Relaxed crystal structures

Cr3C2N (P-62m), relaxed in r2SCAN:
{"group": "P-62m", "cell": {"a": 4.655, "c": 2.578}, "sites": [["Cr", "3f", 0.3313, 0, 0], ["C", "2d", "1/3", "2/3", 0.5], ["N", "1b", 0, 0, 0.5]]}

Cr2MnC3 (P-62m), no spin, relaxed in r2SCAN:
{"group": "P-62m", "cell": {"a": 4.643, "c": 2.579}, "sites": [["C", "3g", 0.3316, 0, 0.5], ["Cr", "2c", "1/3", "2/3", 0], ["Mn", "1a", 0, 0, 0]]}

Cr4C3N (P-6m2), relaxed in r2SCAN:
{"group": "P-6m2", "cell": {"a": 5.378, "c": 2.584}, "sites": [["Cr", "3j", 0.1659, 0.8341, 0], ["Cr", "1e", "2/3", "1/3", 0], ["C", "3k", 0.4998, 0.5002, 0.5], ["N", "1b", 0, 0, 0.5]]}

Cr4C3N (Fmm2), relaxed in r2SCAN:
{"group": "Fmm2", "cell": {"a": 5.377, "b": 5.172, "c": 9.307}, "sites": [["Cr", "8c", 0, 0.2495, 0.1662], ["Cr", "8b", 0.25, 0.25, 0.4172], ["C", "4a", 0, 0, 0.5006], ["C", "8d", 0.252, 0, 0.25], ["N", "4a", 0, 0, -0.0007]]}

Cr4C3N (P-6m2), relaxed in r2SCAN:
{"group": "P-6m2", "cell": {"a": 2.684, "c": 10.373}, "sites": [["Cr", "2g", 0, 0, 0.1244], ["Cr", "2g", 0, 0, 0.3747], ["C", "2h", "1/3", "2/3", 0.2478], ["C", "1d", "1/3", "2/3", 0.5], ["N", "1c", "1/3", "2/3", 0]]}

Cr5C4N (Amm2), relaxed in r2SCAN:
{"group": "Amm2", "cell": {"a": 2.588, "b": 13.455, "c": 4.657}, "sites": [["Cr", "2a", 0, 0, 0.3315], ["Cr", "4d", 0, 0.1999, 0.3328], ["Cr", "4d", 0, 0.401, 0.3338], ["C", "4e", 0.5, 0.1999, -0.0012], ["C", "4e", 0.5, 0.3999, -0.0001], ["N", "2b", 0.5, 0, 0.0005]]}

Cr5C4N (Amm2), relaxed in PBEsol:
{"group": "Amm2", "cell": {"a": 2.582, "b": 13.355, "c": 4.625}, "sites": [["Cr", "2a", 0, 0, 0.3315], ["Cr", "4d", 0, 0.2, 0.333], ["Cr", "4d", 0, 0.4011, 0.3345], ["C", "4e", 0.5, 0.2, -0.001], ["C", "4e", 0.5, 0.3998, 0.0003], ["N", "2b", 0.5, 0, 0.0009]]}

Cr4C3N (Pmm2), relaxed in r2SCAN:
{"group": "Pmm2", "cell": {"a": 2.689, "b": 2.587, "c": 9.312}, "sites": [["N", "1a", 0, 0, 0], ["C", "1c", 0.5, 0, 0.251], ["C", "1a", 0, 0, 0.5018], ["C", "1c", 0.5, 0, 0.7509], ["Cr", "1b", 0, 0.5, 0.1656], ["Cr", "1d", 0.5, 0.5, 0.4174], ["Cr", "1b", 0, 0.5, 0.6686], ["Cr", "1d", 0.5, 0.5, 0.9182]]}

Cr9C7N2 (P-6m2), relaxed in r2SCAN:
{"group": "P-6m2", "cell": {"a": 8.068, "c": 2.586}, "sites": [["Cr", "3j", 0.1112, 0.8888, 0], ["Cr", "3j", 0.4439, 0.5561, 0], ["Cr", "3j", 0.7769, 0.2231, 0], ["C", "1b", 0, 0, 0.5], ["C", "6m", 0.3334, 0.0005, 0.5], ["N", "1d", "1/3", "2/3", 0.5], ["N", "1f", "2/3", "1/3", 0.5]]}

Cr9C7N2 (Immm), relaxed in r2SCAN:
{"group": "Immm", "cell": {"a": 8.791, "b": 8.795, "c": 4.135}, "sites": [["Cr", "2c", 0.5, 0.5, 0], ["Cr", "4f", 0.166, 0.5, 0], ["Cr", "4h", 0, 0.3317, 0.5], ["Cr", "8n", 0.166, 0.1683, 0], ["C", "2a", 0, 0, 0], ["C", "4g", 0, 0.3324, 0], ["C", "8n", 0.3337, 0.3338, 0], ["N", "4e", 0.3328, 0, 0]]}

Cr9C7N2 (Amm2), relaxed in r2SCAN:
{"group": "Amm2", "cell": {"a": 2.586, "b": 24.208, "c": 4.657}, "sites": [["Cr", "2a", 0, 0, 0.333], ["Cr", "4d", 0, 0.1111, 0.3303], ["Cr", "4d", 0, 0.2222, 0.3313], ["Cr", "4d", 0, 0.3339, 0.3325], ["Cr", "4d", 0, 0.4441, 0.3332], ["C", "2b", 0.5, 0, -0.0012], ["N", "4e", 0.5, 0.1111, -0.0009], ["C", "4e", 0.5, 0.2222, -0.0027], ["C", "4e", 0.5, 0.3333, -0.0015], ["C", "4e", 0.5, 0.4445, -0.0006]]}
